Relaxed structures: amorphous Ca0.6Zr0.4O1.4 on GaN

The learned potential PET-MAD made the insulator by melting and quenching. DFT then relaxed each cell, the stacks only partly.

A periodic stack with two interfaces, and hydrogen caps where the channel is cut (Ca27Ga120H18N120O72Zr18), relaxed in r2SCAN:
375
Lattice="9.5674 5.5237 0 -9.5674 5.5237 0 0 0 48.2633" pbc="T T T"
Ga 1.568 2.784 0.082
Ga 0.004 5.529 0.073
Ga 6.386 5.556 0.057
Ga 0.005 0.021 0.339
N -4.814 4.631 0.544
N -3.177 1.875 0.644
N 3.196 1.872 0.625
N -7.944 4.634 0.594
N -3.192 7.405 0.643
N 0.008 7.396 0.626
N 3.153 7.387 0.632
N -1.587 10.115 0.636
N -0.044 1.867 0.668
N -1.607 4.618 0.671
N 1.616 4.616 0.682
N 4.797 4.639 0.666
Ga -4.789 4.608 2.539
Ga -3.186 1.853 2.584
Ga -0.012 1.866 2.635
Ga -7.943 4.591 2.591
Ga -1.599 4.605 2.594
Ga 1.603 4.612 2.608
Ga 4.778 4.605 2.596
Ga -6.371 7.364 2.573
Ga -3.191 7.37 2.583
Ga 0.005 7.373 2.571
Ga 3.182 7.366 2.57
Ga -1.611 10.111 2.624
N 0 0 3.237
N -4.784 2.762 3.237
N -1.595 2.762 3.237
N 1.595 2.762 3.237
N 4.784 2.762 3.237
N -6.378 5.524 3.237
N -3.189 5.524 3.237
N 0 5.524 3.237
N 3.189 5.524 3.237
N 6.378 5.524 3.237
N -1.595 8.286 3.237
N 1.595 8.286 3.237
Ga 0 0 5.194
Ga -4.784 2.762 5.194
Ga -1.595 2.762 5.194
Ga 1.595 2.762 5.194
Ga 4.784 2.762 5.194
Ga -6.378 5.524 5.194
Ga -3.189 5.524 5.194
Ga 0 5.524 5.194
Ga 3.189 5.524 5.194
Ga 6.378 5.524 5.194
Ga -1.595 8.286 5.194
Ga 1.595 8.286 5.194
N -3.189 1.841 5.835
N 0 1.841 5.835
N 3.189 1.841 5.835
N -7.973 4.603 5.835
N -4.784 4.603 5.835
N -1.595 4.603 5.835
N 1.595 4.603 5.835
N 4.784 4.603 5.835
N 7.973 4.603 5.835
N -3.189 7.365 5.835
N 0 7.365 5.835
N 3.189 7.365 5.835
Ga -3.189 1.841 7.792
Ga 0 1.841 7.792
Ga 3.189 1.841 7.792
Ga -7.973 4.603 7.792
Ga -4.784 4.603 7.792
Ga -1.595 4.603 7.792
Ga 1.595 4.603 7.792
Ga 4.784 4.603 7.792
Ga 7.973 4.603 7.792
Ga -3.189 7.365 7.792
Ga 0 7.365 7.792
Ga 3.189 7.365 7.792
N 0 0 8.432
N -4.784 2.762 8.432
N -1.595 2.762 8.432
N 1.595 2.762 8.432
N 4.784 2.762 8.432
N -6.378 5.524 8.432
N -3.189 5.524 8.432
N 0 5.524 8.432
N 3.189 5.524 8.432
N 6.378 5.524 8.432
N -1.595 8.286 8.432
N 1.595 8.286 8.432
Ga 0 0 10.389
Ga -4.784 2.762 10.389
Ga -1.595 2.762 10.389
Ga 1.595 2.762 10.389
Ga 4.784 2.762 10.389
Ga -6.378 5.524 10.389
Ga -3.189 5.524 10.389
Ga 0 5.524 10.389
Ga 3.189 5.524 10.389
Ga 6.378 5.524 10.389
Ga -1.595 8.286 10.389
Ga 1.595 8.286 10.389
N -3.189 1.841 11.029
N 0 1.841 11.029
N 3.189 1.841 11.029
N -7.973 4.603 11.029
N -4.784 4.603 11.029
N -1.595 4.603 11.029
N 1.595 4.603 11.029
N 4.784 4.603 11.029
N 7.973 4.603 11.029
N -3.189 7.365 11.029
N 0 7.365 11.029
N 3.189 7.365 11.029
H -3.189 1.841 12.049
H 0 1.841 12.049
H 3.189 1.841 12.049
H -7.973 4.603 12.049
H -1.595 4.603 12.049
H 4.784 4.603 12.049
H -3.189 7.365 12.049
H 0 7.365 12.049
H 3.189 7.365 12.049
H -3.189 1.841 16.009
H 0 1.841 16.009
H 3.189 1.841 16.009
H -7.973 4.603 16.009
H -1.595 4.603 16.009
H 4.784 4.603 16.009
H -3.189 7.365 16.009
H 0 7.365 16.009
H 3.189 7.365 16.009
N -3.189 1.841 17.029
N 0 1.841 17.029
N 3.189 1.841 17.029
N -7.973 4.603 17.029
N -4.784 4.603 17.029
N -1.595 4.603 17.029
N 1.595 4.603 17.029
N 4.784 4.603 17.029
N 7.973 4.603 17.029
N -3.189 7.365 17.029
N 0 7.365 17.029
N 3.189 7.365 17.029
Ga 0 0 17.669
Ga -4.784 2.762 17.669
Ga -1.595 2.762 17.669
Ga 1.595 2.762 17.669
Ga 4.784 2.762 17.669
Ga -6.378 5.524 17.669
Ga -3.189 5.524 17.669
Ga 0 5.524 17.669
Ga 3.189 5.524 17.669
Ga 6.378 5.524 17.669
Ga -1.595 8.286 17.669
Ga 1.595 8.286 17.669
N 0 0 19.626
N -4.784 2.762 19.626
N -1.595 2.762 19.626
N 1.595 2.762 19.626
N 4.784 2.762 19.626
N -6.378 5.524 19.626
N -3.189 5.524 19.626
N 0 5.524 19.626
N 3.189 5.524 19.626
N 6.378 5.524 19.626
N -1.595 8.286 19.626
N 1.595 8.286 19.626
Ga -3.189 1.841 20.266
Ga 0 1.841 20.266
Ga 3.189 1.841 20.266
Ga -7.973 4.603 20.266
Ga -4.784 4.603 20.266
Ga -1.595 4.603 20.266
Ga 1.595 4.603 20.266
Ga 4.784 4.603 20.266
Ga 7.973 4.603 20.266
Ga -3.189 7.365 20.266
Ga 0 7.365 20.266
Ga 3.189 7.365 20.266
N -3.189 1.841 22.223
N 0 1.841 22.223
N 3.189 1.841 22.223
N -7.973 4.603 22.223
N -4.784 4.603 22.223
N -1.595 4.603 22.223
N 1.595 4.603 22.223
N 4.784 4.603 22.223
N 7.973 4.603 22.223
N -3.189 7.365 22.223
N 0 7.365 22.223
N 3.189 7.365 22.223
Ga 0 0 22.863
Ga -4.784 2.762 22.863
Ga -1.595 2.762 22.863
Ga 1.595 2.762 22.863
Ga 4.784 2.762 22.863
Ga -6.378 5.524 22.863
Ga -3.189 5.524 22.863
Ga 0 5.524 22.863
Ga 3.189 5.524 22.863
Ga 6.378 5.524 22.863
Ga -1.595 8.286 22.863
Ga 1.595 8.286 22.863
N 0 0 24.82
N -4.784 2.762 24.82
N -1.595 2.762 24.82
N 1.595 2.762 24.82
N 4.784 2.762 24.82
N -6.378 5.524 24.82
N -3.189 5.524 24.82
N 0 5.524 24.82
N 3.189 5.524 24.82
N 6.378 5.524 24.82
N -1.595 8.286 24.82
N 1.595 8.286 24.82
Ga -0.026 1.821 25.447
Ga -4.783 4.629 25.443
Ga 1.592 4.633 25.434
Ga -6.342 7.342 25.44
Ga 3.161 7.357 25.441
Ga 6.4 7.35 25.443
Ga -1.594 4.609 25.511
Ga 4.789 4.599 25.489
Ga -3.193 7.369 25.501
Ga -0.001 7.364 25.507
Ga -1.588 10.116 25.483
Ga 1.588 10.119 25.519
N -3.168 1.83 27.419
N -0.011 1.832 27.437
N -4.801 4.599 27.396
N 1.616 4.599 27.401
N 4.795 4.606 27.415
N -6.356 7.301 27.4
N 0.017 7.322 27.44
N 3.171 7.348 27.407
N -3.239 7.355 27.43
N -1.572 10.102 27.398
N -1.592 4.599 27.459
N 1.569 10.09 27.463
Ga 1.632 2.734 27.611
Ga 4.778 8.271 27.675
Ga -1.603 2.774 28.146
Ga -3.208 5.526 28.117
Ga 3.22 5.505 28.095
Ga 6.418 5.474 28.077
Ga -1.619 8.253 28.093
Ga 4.764 2.781 28.159
Ga -6.415 5.464 28.169
Ga 0.013 5.505 28.153
Ga 1.579 8.251 28.166
Ga -0.017 11.014 28.157
O 4.393 2.935 29.917
O -3.35 5.376 29.914
O 6.536 5.532 29.865
O 3.154 5.655 29.892
O -1.62 8.098 29.859
O -0.103 0.098 29.968
O -1.546 2.66 29.974
O -6.377 5.346 29.955
O 0.228 5.255 29.965
O 1.661 8.103 30.002
Ca 0.624 3.092 30.746
Ca 4.83 4.837 31.094
Ca -1.615 6.289 31.125
Ca -4.924 6.614 31.068
Ca -0.171 9.109 31.067
Ca -3.301 3.54 31.218
Zr 1.758 6.294 31.297
Zr 7.894 6.331 31.276
Ca 2.941 9.309 31.512
O 6.198 7.03 32.094
O 0.168 7.173 32.201
O -0.246 1.87 32.375
O 1.639 4.444 32.377
O 3.104 7.139 32.526
O 8.146 4.783 32.586
O -3.321 7.147 32.612
O -2.037 4.566 32.658
O -5.018 4.769 32.78
O 4.596 4.531 33.433
O 1.818 9.71 33.402
Ca -0.318 3.673 33.677
Zr -3.376 5.576 33.826
Ca 0.368 0.263 33.936
Ca 5.06 6.826 33.916
Ca -2.95 9.049 33.852
Zr 2.742 4.204 34.2
Ca 0.494 7.546 34.318
O 2.089 2.391 34.501
Zr -6.282 4.027 34.77
O -1.646 6.398 34.909
O -4.271 3.692 35.087
O 1.357 5.484 35.123
O -4.322 6.64 35.32
O -0.237 9.697 35.491
O -1.209 3.167 35.628
O 2.485 7.919 35.742
O 6.147 6.677 35.917
O 3.445 4.316 36.235
O -7.075 5.094 36.224
O -3.022 9.075 36.19
Ca -6.216 7.203 36.255
Ca -0.364 4.99 36.522
Zr -2.637 7.165 36.541
Zr -2.931 2.953 36.586
Ca 7.751 5.372 36.93
Zr 2.595 6.103 36.986
Zr 0.852 9.19 37.087
O -0.667 7.533 37.276
O -2.444 5.125 37.365
Ca 5.074 4 37.835
O 1.262 5.215 38.138
O -4.175 7.154 38.102
O -1.969 1.925 38.177
O 0.195 10.551 38.28
O -4.188 3.357 38.449
O 4.062 6.033 38.368
O 1.768 7.853 38.46
O 6.6 5.089 38.972
Zr -3.618 5.429 39.075
Ca -0.14 6.625 39.254
Zr 5.949 6.902 39.37
Ca 3.382 8.99 39.44
Ca -0.51 1.1 39.721
Ca 2.698 5.499 40.158
O -2.109 5.894 40.232
O -5.111 5.162 40.395
O 4.115 7.3 40.776
O -2.481 1.584 40.975
O 0.77 4.941 41.288
O 3.305 3.738 41.352
O 0.648 1.722 41.562
Zr 1.528 3.342 42.24
Ca -1.344 5.019 42.199
Ca -5.104 5.693 42.519
Ca 5.099 3.491 42.664
Zr 4.266 7.833 42.698
Ca -1.485 1.339 42.948
O -6.268 3.931 43.24
O -0.639 3.274 43.497
O -5.849 7.443 43.61
O -3.145 5.434 43.656
O -3.707 2.156 43.848
O 3.391 6.524 43.825
O -2.5 8.239 43.794
O 5.896 5.067 43.98
O -0.418 5.886 44.15
O 1.898 3.758 44.293
O -0.518 10.708 44.42
Ca -7.845 4.562 44.88
Zr -2.081 6.631 44.931
Zr -2.116 9.808 45.052
Ca 1.585 6.527 45.181
Ca -3.418 3.814 45.275
Zr 0.036 3.826 45.295
Zr 4.882 6.276 45.336
Zr 3.128 2.325 45.443
O -6.615 5.923 46.263
O 1.551 8.453 46.32
O 4.704 2.916 46.409
O -1.511 2.973 46.355
O 3.318 5.57 46.423
O -3.04 5.674 46.449
O 4.856 7.993 46.443
O -1.648 8.275 46.365
O 1.359 2.702 46.523
O 0.096 5.452 46.535
O 6.482 5.496 46.483
Ga -6.387 5.599 48.103
Ga 1.586 8.304 48.125
Ga -1.617 2.81 48.188
Ga 4.804 2.817 48.247
Ga -1.587 8.259 48.217
Ga 3.194 5.538 48.256
Ga -3.174 5.569 48.257
Ga 4.754 8.269 48.251

A periodic stack with two interfaces, and hydrogen caps where the channel is cut (Ca27Ga120H18N120O72Zr18), relaxed in r2SCAN:
375
Lattice="9.5674 5.5237 0 -9.5674 5.5237 0 0 0 48.042" pbc="T T T"
Ga -4.788 8.277 -0.005
Ga 1.675 8.26 0.026
Ga -1.579 8.283 0.062
Ga 0.022 5.511 0.443
N -3.153 1.827 0.622
N 0.006 1.801 0.605
N -4.753 4.588 0.624
N -1.584 4.575 0.648
N 4.777 4.59 0.636
N -6.369 7.322 0.63
N -3.178 7.336 0.614
N 3.248 7.324 0.622
N 1.62 10.097 0.644
N 1.608 4.545 0.66
N 0.053 7.364 0.682
N -1.572 10.108 0.687
Ga -0.002 1.835 2.56
Ga -7.969 4.609 2.582
Ga -4.786 4.601 2.565
Ga -1.623 4.583 2.625
Ga 1.626 4.58 2.63
Ga 4.787 4.603 2.57
Ga 7.974 4.612 2.599
Ga -6.374 7.355 2.573
Ga -3.195 7.359 2.57
Ga 0.007 7.394 2.65
Ga 3.205 7.358 2.572
Ga 6.38 7.36 2.564
N 0 0 3.237
N -4.784 2.762 3.237
N -1.595 2.762 3.237
N 1.595 2.762 3.237
N 4.784 2.762 3.237
N -6.378 5.524 3.237
N -3.189 5.524 3.237
N 0 5.524 3.237
N 3.189 5.524 3.237
N 6.378 5.524 3.237
N -1.595 8.286 3.237
N 1.595 8.286 3.237
Ga 0 0 5.194
Ga -4.784 2.762 5.194
Ga -1.595 2.762 5.194
Ga 1.595 2.762 5.194
Ga 4.784 2.762 5.194
Ga -6.378 5.524 5.194
Ga -3.189 5.524 5.194
Ga 0 5.524 5.194
Ga 3.189 5.524 5.194
Ga 6.378 5.524 5.194
Ga -1.595 8.286 5.194
Ga 1.595 8.286 5.194
N -3.189 1.841 5.835
N 0 1.841 5.835
N 3.189 1.841 5.835
N -7.973 4.603 5.835
N -4.784 4.603 5.835
N -1.595 4.603 5.835
N 1.595 4.603 5.835
N 4.784 4.603 5.835
N 7.973 4.603 5.835
N -3.189 7.365 5.835
N 0 7.365 5.835
N 3.189 7.365 5.835
Ga -3.189 1.841 7.792
Ga 0 1.841 7.792
Ga 3.189 1.841 7.792
Ga -7.973 4.603 7.792
Ga -4.784 4.603 7.792
Ga -1.595 4.603 7.792
Ga 1.595 4.603 7.792
Ga 4.784 4.603 7.792
Ga 7.973 4.603 7.792
Ga -3.189 7.365 7.792
Ga 0 7.365 7.792
Ga 3.189 7.365 7.792
N 0 0 8.432
N -4.784 2.762 8.432
N -1.595 2.762 8.432
N 1.595 2.762 8.432
N 4.784 2.762 8.432
N -6.378 5.524 8.432
N -3.189 5.524 8.432
N 0 5.524 8.432
N 3.189 5.524 8.432
N 6.378 5.524 8.432
N -1.595 8.286 8.432
N 1.595 8.286 8.432
Ga 0 0 10.389
Ga -4.784 2.762 10.389
Ga -1.595 2.762 10.389
Ga 1.595 2.762 10.389
Ga 4.784 2.762 10.389
Ga -6.378 5.524 10.389
Ga -3.189 5.524 10.389
Ga 0 5.524 10.389
Ga 3.189 5.524 10.389
Ga 6.378 5.524 10.389
Ga -1.595 8.286 10.389
Ga 1.595 8.286 10.389
N -3.189 1.841 11.029
N 0 1.841 11.029
N 3.189 1.841 11.029
N -7.973 4.603 11.029
N -4.784 4.603 11.029
N -1.595 4.603 11.029
N 1.595 4.603 11.029
N 4.784 4.603 11.029
N 7.973 4.603 11.029
N -3.189 7.365 11.029
N 0 7.365 11.029
N 3.189 7.365 11.029
H -3.189 1.841 12.049
H 0 1.841 12.049
H 3.189 1.841 12.049
H -7.973 4.603 12.049
H -1.595 4.603 12.049
H 4.784 4.603 12.049
H -3.189 7.365 12.049
H 0 7.365 12.049
H 3.189 7.365 12.049
H -3.189 1.841 16.009
H 0 1.841 16.009
H 3.189 1.841 16.009
H -7.973 4.603 16.009
H -1.595 4.603 16.009
H 4.784 4.603 16.009
H -3.189 7.365 16.009
H 0 7.365 16.009
H 3.189 7.365 16.009
N -3.189 1.841 17.029
N 0 1.841 17.029
N 3.189 1.841 17.029
N -7.973 4.603 17.029
N -4.784 4.603 17.029
N -1.595 4.603 17.029
N 1.595 4.603 17.029
N 4.784 4.603 17.029
N 7.973 4.603 17.029
N -3.189 7.365 17.029
N 0 7.365 17.029
N 3.189 7.365 17.029
Ga 0 0 17.669
Ga -4.784 2.762 17.669
Ga -1.595 2.762 17.669
Ga 1.595 2.762 17.669
Ga 4.784 2.762 17.669
Ga -6.378 5.524 17.669
Ga -3.189 5.524 17.669
Ga 0 5.524 17.669
Ga 3.189 5.524 17.669
Ga 6.378 5.524 17.669
Ga -1.595 8.286 17.669
Ga 1.595 8.286 17.669
N 0 0 19.626
N -4.784 2.762 19.626
N -1.595 2.762 19.626
N 1.595 2.762 19.626
N 4.784 2.762 19.626
N -6.378 5.524 19.626
N -3.189 5.524 19.626
N 0 5.524 19.626
N 3.189 5.524 19.626
N 6.378 5.524 19.626
N -1.595 8.286 19.626
N 1.595 8.286 19.626
Ga -3.189 1.841 20.266
Ga 0 1.841 20.266
Ga 3.189 1.841 20.266
Ga -7.973 4.603 20.266
Ga -4.784 4.603 20.266
Ga -1.595 4.603 20.266
Ga 1.595 4.603 20.266
Ga 4.784 4.603 20.266
Ga 7.973 4.603 20.266
Ga -3.189 7.365 20.266
Ga 0 7.365 20.266
Ga 3.189 7.365 20.266
N -3.189 1.841 22.223
N 0 1.841 22.223
N 3.189 1.841 22.223
N -7.973 4.603 22.223
N -4.784 4.603 22.223
N -1.595 4.603 22.223
N 1.595 4.603 22.223
N 4.784 4.603 22.223
N 7.973 4.603 22.223
N -3.189 7.365 22.223
N 0 7.365 22.223
N 3.189 7.365 22.223
Ga 0 0 22.863
Ga -4.784 2.762 22.863
Ga -1.595 2.762 22.863
Ga 1.595 2.762 22.863
Ga 4.784 2.762 22.863
Ga -6.378 5.524 22.863
Ga -3.189 5.524 22.863
Ga 0 5.524 22.863
Ga 3.189 5.524 22.863
Ga 6.378 5.524 22.863
Ga -1.595 8.286 22.863
Ga 1.595 8.286 22.863
N 0 0 24.82
N -4.784 2.762 24.82
N -1.595 2.762 24.82
N 1.595 2.762 24.82
N 4.784 2.762 24.82
N -6.378 5.524 24.82
N -3.189 5.524 24.82
N 0 5.524 24.82
N 3.189 5.524 24.82
N 6.378 5.524 24.82
N -1.595 8.286 24.82
N 1.595 8.286 24.82
Ga -7.95 4.618 25.424
Ga -1.569 4.6 25.434
Ga -3.206 7.394 25.448
Ga -1.604 10.12 25.447
Ga -3.191 1.846 25.485
Ga -0.014 1.828 25.497
Ga 3.186 1.846 25.5
Ga -4.808 4.589 25.463
Ga 1.579 4.588 25.475
Ga 4.806 4.605 25.484
Ga -0.01 7.373 25.473
Ga 3.17 7.39 25.487
N -7.846 4.692 27.324
N -3.22 1.892 27.405
N 3.155 1.891 27.422
N -4.781 4.576 27.447
N -1.538 4.662 27.388
N -3.308 7.396 27.408
N -0.063 7.42 27.393
N -1.636 10.085 27.365
N -0.088 1.759 27.464
N 1.567 4.578 27.471
N 4.818 4.684 27.477
N 3.065 7.421 27.511
Ga -3.179 5.538 27.691
Ga 3.163 5.544 27.832
Ga 0.022 10.858 27.941
Ga 1.518 2.684 28.126
Ga -1.638 2.813 28.098
Ga 0.024 5.625 28.131
Ga 6.474 5.614 28.116
Ga -1.689 8.282 28.111
Ga 1.421 8.465 28.079
Ga 4.676 2.828 28.206
Ga -6.315 5.602 28.165
Ga 4.746 8.256 28.17
O 0.381 9.464 29.428
O -1.881 3.285 29.844
O 1.236 2.393 29.9
O -5.954 5.834 29.935
O 7.058 5.796 29.86
O 0.222 5.944 29.91
O 4.719 7.949 29.944
O -2.118 7.984 29.865
O 4.334 3.16 29.969
Ca -0.279 0.203 30.943
Zr -3.067 2.068 31.113
Zr -0.372 7.727 31.068
Zr 2.914 2.019 31.233
Ca -0.036 3.977 31.204
Ca 6.216 3.985 31.195
Ca -4.008 5.596 31.178
O 1.389 8.008 31.995
O 5.38 6.135 32.132
Ca 3.633 7.788 32.12
O -1.114 9.411 32.142
O -1.35 1.779 32.19
O -3.799 3.642 32.227
O 2.188 3.566 32.307
O -8.099 6.337 32.305
O -1.162 6.445 32.369
O -5.055 7.082 32.371
Ca 3.894 4.784 33.384
Ca 0.91 9.794 33.531
O -0.221 3.893 33.734
Ca 0.742 6.154 33.727
Zr 0.6 2.038 33.779
Ca 7.023 5.936 33.878
O 5.83 3.824 34.006
O 2.921 6.637 34.037
Ca -1.948 7.897 34.037
Ca -2.484 4.215 34.099
O -0.36 0.411 34.525
Ca -4.995 7.373 34.647
O 0.222 8.073 34.945
O -3.141 2.244 35.039
O -3.094 6.242 35.002
O 2.144 2.094 35.05
O -7.451 4.682 35.65
Ca 2.518 8.012 35.753
Ca -0.334 9.793 36.451
Zr -7.406 6.369 36.753
Zr -3.608 2.402 36.941
O -5.412 7.111 37.086
Ca -3.142 6.452 37.271
O 0.233 0.718 37.4
O 3.989 7.852 37.409
O -3.285 4.205 37.596
O -1.715 8.383 37.712
O 6.275 6.427 38.132
O -7.175 5.298 38.597
O 1.957 2.374 38.654
Ca -5.243 4.273 38.891
Ca 6.985 4.592 39
Zr 3.88 2.255 39.14
Ca 4.216 6.327 39.179
O 4.816 4.037 39.347
Zr 0.734 0.797 39.42
O -4.438 6.305 39.626
Ca -0.745 7.929 39.662
O -0.436 10.249 39.824
O 3.883 8.359 40.583
O -0.367 2.032 40.883
O -1.606 5.938 41.21
O -2.497 8.795 41.215
O 3.554 2.727 41.278
O 6.267 5.926 41.274
O -7.766 6.092 41.26
O -3.182 3.5 41.351
O 0.821 4.206 41.412
O 3.793 5.753 41.405
O 0.463 7.874 41.528
Zr -1.202 3.925 41.55
Zr 5.034 4.17 41.604
Ca -3.924 5.715 41.712
Ca 2.121 9.37 41.704
Ca 8.435 5.531 41.861
Zr 5.105 7.48 42.026
Zr 1.636 2.436 42.136
Ca 1.772 6.089 42.381
Zr -1.408 7.565 42.544
O 3.33 7.711 43.303
O -3.117 7.103 43.457
O 0.274 1.423 43.597
O -1.446 4.187 43.555
O 4.788 4.18 43.642
O 1.753 4.167 43.734
O -1.21 9.512 43.713
O -3.24 1.948 43.773
O 3.003 1.8 43.907
O -4.707 4.434 43.857
O 0.008 6.954 44.102
O 1.705 9.892 44.067
Zr -3.002 3.662 44.813
Zr 3.267 3.773 44.938
Ca -4.651 6.406 44.944
Zr 3.376 8.872 44.898
Zr -7.972 6.33 44.97
Ca 7.931 6.384 44.963
Ca -3.08 9.061 45.013
Ca 0.106 4.68 45.064
Zr 0.143 8.725 45.055
O -1.535 2.882 46.129
O -3.033 5.321 46.146
O -6.384 5.362 46.137
O 1.634 2.605 46.155
O 4.688 2.753 46.202
O -4.654 2.867 46.16
O 2.836 5.259 46.203
O 6.527 5.355 46.237
O 1.818 8.232 46.225
O 0.123 10.872 46.169
O -1.327 8.26 46.314
Ga -4.726 2.744 48
Ga -1.573 2.729 47.972
Ga 1.609 2.697 47.999
Ga -6.353 5.477 47.996
Ga -3.165 5.498 47.957
Ga 3.198 5.493 47.968
Ga 6.393 5.489 48
Ga 0.006 10.984 48.025
